Relaxed crystal structures

Ag3PTe4 (Pmn21), relaxed in r2SCAN:
{"group": "Pmn2_1", "cell": {"a": 8.735, "b": 7.632, "c": 7.297}, "sites": [["Ag", "2a", 0, 0.1484, 0], ["Ag", "4b", 0.2372, 0.3105, 0.4628], ["P", "2a", 0, 0.8207, 0.4811], ["Te", "2a", 0, 0.1206, 0.6123], ["Te", "2a", 0, 0.8092, 0.1393], ["Te", "4b", 0.2335, 0.6593, 0.5887]]}
